Relaxed crystal structures

K2MnS2 (Ibam), relaxed in HSE06:
{"group": "Ibam", "cell": {"a": 6.966, "b": 12.677, "c": 6.186}, "sites": [["K", "8j", 0.1561, 0.3528, 0], ["Mn", "4a", 0, 0, 0.25], ["S", "8j", 0.1947, 0.103, 0]]}

Ba2MnS3 (Pnma), relaxed in r2SCAN+rVV10:
{"group": "Pnma", "cell": {"a": 8.795, "b": 4.296, "c": 17.055}, "sites": [["Ba", "4c", 0.4184, 0.25, 0.7131], ["Ba", "4c", 0.2585, 0.25, 0.4556], ["Mn", "4c", 0.3733, 0.25, 0.1326], ["S", "4c", 0.3194, 0.25, 0.2708], ["S", "4c", 0.1282, 0.25, 0.0723], ["S", "4c", 0.0053, 0.25, 0.601]]}

KMnFeS3 (C2221), relaxed in r2SCAN+rVV10:
{"group": "C222_1", "cell": {"a": 9.159, "b": 10.937, "c": 5.482}, "sites": [["K", "4b", 0, 0.6673, 0.25], ["Fe", "4a", 0.1533, 0, 0], ["Mn", "4a", 0.8445, 0, 0], ["S", "4b", 0, 0.1172, 0.25], ["S", "8c", 0.2867, 0.8852, 0.2411]]}

CsMnFeS3 (C2221), relaxed in r2SCAN+rVV10:
{"group": "C222_1", "cell": {"a": 9.674, "b": 11.376, "c": 5.554}, "sites": [["Cs", "4b", 0, 0.6658, 0.25], ["Fe", "4a", 0.146, 0, 0], ["Mn", "4a", 0.852, 0, 0], ["S", "4b", 0, 0.1127, 0.25], ["S", "8c", 0.2726, 0.891, 0.2408]]}

CsMnFeS3 (C2221), relaxed in HSE06:
{"group": "C222_1", "cell": {"a": 9.889, "b": 12.243, "c": 5.741}, "sites": [["Cs", "4b", 0, 0.6733, 0.25], ["Fe", "4a", 0.1466, 0, 0], ["Mn", "4a", 0.8462, 0, 0], ["S", "4b", 0, 0.1036, 0.25], ["S", "8c", 0.2694, 0.8954, 0.23]]}

MnSb2S4 (Pnma), relaxed in r2SCAN+rVV10:
{"group": "Pnma", "cell": {"a": 11.459, "b": 3.805, "c": 14.333}, "sites": [["Mn", "4c", 0.3156, 0.25, 0.3342], ["Sb", "4c", 0.1413, 0.25, 0.0605], ["Sb", "4c", 0.0412, 0.75, 0.3855], ["S", "4c", 0.1945, 0.75, 0.2692], ["S", "4c", 0.4234, 0.25, 0.1819], ["S", "4c", 0.2252, 0.25, 0.4933], ["S", "4c", 0.4553, 0.75, 0.4041]]}

K3MnFeS4 (P212121), relaxed in r2SCAN+rVV10:
{"group": "P2_12_12_1", "cell": {"a": 7.126, "b": 10.97, "c": 11.444}, "sites": [["K", "4a", 0.0624, 0.9244, 0.6104], ["K", "4a", 0.0669, 0.5749, 0.6161], ["K", "4a", 0.9156, 0.2499, 0.5193], ["Fe", "4a", -0.0518, 0.1217, 0.2157], ["Mn", "4a", -0.0542, 0.3754, 0.2186], ["S", "4a", 0.1536, 0.0588, 0.3598], ["S", "4a", 0.1555, 0.4466, 0.3655], ["S", "4a", 0.7069, 0.241, 0.2828], ["S", "4a", 0.0946, 0.2448, 0.0872]]}

CsCoMnS3 (C2221), relaxed in r2SCAN+rVV10:
{"group": "C222_1", "cell": {"a": 9.631, "b": 11.343, "c": 5.441}, "sites": [["Cs", "4b", 0, 0.6672, 0.25], ["Co", "4a", 0.1492, 0, 0], ["Mn", "4a", 0.8584, 0, 0], ["S", "4b", 0, 0.1131, 0.25], ["S", "8c", 0.2691, 0.8906, 0.2438]]}

Cs2MnS2 (Ibam), relaxed in r2SCAN+rVV10:
{"group": "Ibam", "cell": {"a": 7.31, "b": 13.811, "c": 6.316}, "sites": [["Cs", "8j", 0.159, 0.349, 0], ["Mn", "4a", 0, 0, 0.25], ["S", "8j", 0.1764, 0.0945, 0]]}

RbMnFeS3 (C2221), relaxed in r2SCAN+rVV10:
{"group": "C222_1", "cell": {"a": 9.352, "b": 11.096, "c": 5.515}, "sites": [["Rb", "4b", 0, 0.6676, 0.25], ["Fe", "4a", 0.1505, 0, 0], ["Mn", "4a", 0.8474, 0, 0], ["S", "4b", 0, 0.1156, 0.25], ["S", "8c", 0.2814, 0.8876, 0.2411]]}

RbMnFeS3 (C2/m), relaxed in r2SCAN+rVV10:
{"group": "C2/m", "cell": {"a": 11.104, "b": 9.349, "c": 5.526, "beta": 88.84}, "sites": [["Rb", "4i", 0.6673, 0, 0.2488], ["Fe", "4g", 0, 0.1517, 0], ["Mn", "4h", 0, 0.1518, 0.5], ["S", "4i", 0.1161, 0, 0.2326], ["S", "8j", 0.8876, 0.2815, 0.2458]]}

RbMnFeS3 (C2/c), relaxed in r2SCAN+rVV10:
{"group": "C2/c", "cell": {"a": 10.593, "b": 10.552, "c": 20.743, "beta": 97.33}, "sites": [["Rb", "8f", 0.9188, 0.1887, 0.4221], ["Rb", "8f", 0.6672, 0.9364, 0.422], ["Mn", "4e", 0, 0.0566, 0.25], ["Mn", "4e", 0, 0.5684, 0.25], ["Mn", "8f", 0.2472, 0.8125, 0.25], ["Fe", "8f", 0.0333, 0.8126, 0.3828], ["Fe", "8f", 0.2827, 0.0624, 0.3813], ["S", "8f", 0.8937, 0.9412, 0.3223], ["S", "8f", 0.1425, 0.6838, 0.3222], ["S", "8f", 0.1437, 0.1899, 0.3191], ["S", "8f", 0.3907, 0.9351, 0.319], ["S", "8f", 0.174, 0.9382, 0.4434], ["S", "8f", 0.9228, 0.6868, 0.4431]]}
